Relaxed structures from a DFT study of interstitial N at the coherent twin boundary on (111) in Pt (Fm-3m)

They can include metastable forms and reference structures, such as a clean host or a free molecule. Learned potentials proposed many of the starting structures, and made any amorphous part.

A guest at one site (NPt192), relaxed in r2SCAN:
193
Lattice="8.3613 -4.8274 0 0 9.6548 0 0 0 36.4897" pbc="T T T"
Pt 8.188 -3.118 2.163
Pt 4.154 -0.789 2.228
Pt 6.908 -0.768 2.221
Pt 8.359 1.541 2.221
Pt 5.634 1.643 2.221
Pt 2.958 1.709 2.163
Pt 1.393 3.994 2.228
Pt 6.992 4.038 2.228
Pt 4.239 4.059 2.221
Pt 2.788 6.368 2.221
Pt 5.513 6.47 2.221
Pt 1.393 8.652 2.163
N 1.393 0.805 2.82
Pt 6.961 -4.018 4.53
Pt 5.565 -1.604 4.517
Pt 8.354 -1.605 4.53
Pt 4.186 0.809 4.53
Pt 6.967 0.805 4.52
Pt 2.792 3.222 4.53
Pt 5.582 3.224 4.517
Pt 1.393 5.623 4.517
Pt 4.18 5.633 4.52
Pt -0.001 8.039 4.53
Pt 2.786 8.039 4.53
Pt 1.393 0.805 4.745
Pt 4.19 -2.416 6.801
Pt 6.973 -2.417 6.802
Pt 5.581 -0.006 6.801
Pt 4.174 2.411 6.802
Pt 6.957 2.411 6.801
Pt 0.001 4.838 6.801
Pt 2.784 4.838 6.801
Pt 5.565 4.821 6.801
Pt 1.393 7.248 6.802
Pt 2.809 -0.013 6.878
Pt 1.393 2.441 6.878
Pt 8.337 4.815 6.878
Pt 8.359 -3.217 9.14
Pt 4.201 -0.816 9.125
Pt 6.976 -0.805 9.103
Pt 2.788 1.611 9.14
Pt 5.568 1.602 9.103
Pt 8.356 1.618 9.103
Pt 1.393 4.048 9.125
Pt 4.17 4.023 9.103
Pt 6.945 4.011 9.125
Pt 2.79 6.446 9.103
Pt 5.579 6.429 9.103
Pt 1.393 8.849 9.14
Pt 6.963 -2.411 11.41
Pt 2.789 -0.001 11.421
Pt 5.575 0.003 11.409
Pt 8.358 0.001 11.409
Pt 1.393 2.417 11.421
Pt 4.184 2.417 11.41
Pt 6.968 2.412 11.409
Pt 2.789 4.828 11.409
Pt 5.572 4.83 11.409
Pt 8.358 4.826 11.421
Pt 1.393 7.237 11.41
Pt 4.178 7.239 11.409
Pt 6.966 -4.021 13.678
Pt 5.572 -1.608 13.673
Pt 8.359 -1.609 13.678
Pt 1.393 0.805 13.683
Pt 4.18 0.806 13.678
Pt 6.967 0.805 13.673
Pt 2.787 3.219 13.678
Pt 5.575 3.22 13.673
Pt 1.393 5.631 13.673
Pt 4.18 5.633 13.673
Pt 0 8.045 13.678
Pt 2.785 8.045 13.678
Pt 5.572 -3.217 15.943
Pt 8.36 -3.217 15.947
Pt 1.393 -0.805 15.947
Pt 4.179 -0.804 15.945
Pt 6.966 -0.804 15.943
Pt 2.787 1.61 15.947
Pt 5.574 1.61 15.943
Pt 8.36 1.609 15.943
Pt 1.393 4.023 15.945
Pt 4.181 4.024 15.943
Pt 6.967 4.024 15.945
Pt 2.786 6.436 15.943
Pt 4.179 -2.413 18.214
Pt 6.966 -2.413 18.215
Pt -0.001 0.001 18.216
Pt 2.786 0.001 18.216
Pt 5.573 0.001 18.214
Pt 8.36 0 18.214
Pt 1.393 2.414 18.216
Pt 4.18 2.414 18.215
Pt 6.967 2.414 18.214
Pt 2.786 4.828 18.214
Pt 5.573 4.828 18.214
Pt 1.393 7.241 18.215
Pt 6.967 -4.022 20.485
Pt 2.786 -1.609 20.485
Pt 5.573 -1.609 20.484
Pt 8.36 -1.608 20.485
Pt 1.393 0.805 20.486
Pt 4.18 0.805 20.485
Pt 6.967 0.805 20.483
Pt 2.786 3.219 20.485
Pt 5.573 3.219 20.484
Pt 8.36 3.219 20.485
Pt 1.393 5.633 20.484
Pt 4.18 5.633 20.483
Pt 5.573 -3.217 22.752
Pt 8.36 -3.218 22.754
Pt 1.393 -0.804 22.754
Pt 4.179 -0.804 22.752
Pt 6.966 -0.804 22.752
Pt 2.786 1.61 22.754
Pt 5.573 1.61 22.752
Pt 8.36 1.609 22.752
Pt 1.393 4.023 22.752
Pt 4.18 4.023 22.752
Pt 6.967 4.023 22.752
Pt 2.786 6.437 22.752
Pt 8.36 -4.827 25.018
Pt 4.179 -2.413 25.017
Pt 6.967 -2.413 25.017
Pt 2.786 0 25.018
Pt 5.573 0.001 25.017
Pt 8.36 0 25.017
Pt 1.393 2.414 25.018
Pt 4.18 2.414 25.017
Pt 6.967 2.414 25.017
Pt 2.786 4.828 25.017
Pt 5.573 4.828 25.017
Pt 1.393 7.242 25.017
Pt 6.966 -4.022 27.312
Pt 5.572 -1.608 27.312
Pt 8.359 -1.608 27.312
Pt 1.393 0.805 27.313
Pt 4.18 0.806 27.312
Pt 6.967 0.805 27.313
Pt 2.787 3.219 27.312
Pt 5.574 3.219 27.312
Pt 1.393 5.632 27.312
Pt 4.18 5.633 27.313
Pt -0.001 8.045 27.312
Pt 2.786 8.045 27.312
Pt 4.178 -2.413 29.608
Pt 6.966 -2.413 29.608
Pt 0 0.001 29.605
Pt 2.785 0.001 29.605
Pt 5.572 0.001 29.608
Pt 8.36 -0.001 29.608
Pt 1.393 2.414 29.605
Pt 4.18 2.415 29.608
Pt 6.968 2.415 29.608
Pt 2.786 4.827 29.608
Pt 5.574 4.829 29.608
Pt 1.393 7.241 29.608
Pt 5.569 -3.214 31.873
Pt 8.359 -3.217 31.873
Pt 4.171 -0.799 31.869
Pt 6.961 -0.803 31.873
Pt 2.787 1.61 31.873
Pt 5.577 1.614 31.873
Pt 1.393 4.013 31.869
Pt 4.185 4.025 31.873
Pt 6.975 4.028 31.869
Pt 0.001 6.432 31.873
Pt 2.784 6.432 31.873
Pt 1.393 8.85 31.873
Pt 6.965 -4.011 34.14
Pt 5.547 -1.594 34.136
Pt 8.35 -1.613 34.14
Pt 1.393 0.805 34.145
Pt 4.181 0.816 34.14
Pt 6.967 0.805 34.149
Pt 2.797 3.215 34.14
Pt 5.599 3.234 34.136
Pt 1.393 5.603 34.136
Pt 4.18 5.633 34.149
Pt 0.008 8.039 34.14
Pt 2.777 8.039 34.14
Pt 6.911 -2.381 36.389
Pt 0.006 0.005 36.417
Pt 2.779 0.005 36.417
Pt 5.549 0.025 36.424
Pt 8.351 -0.032 36.424
Pt 1.393 2.406 36.417
Pt 4.236 2.447 36.389
Pt 6.999 2.423 36.424
Pt 2.795 4.795 36.424
Pt 5.597 4.852 36.424
Pt 1.393 7.177 36.389
Pt 4.147 7.25 36.424
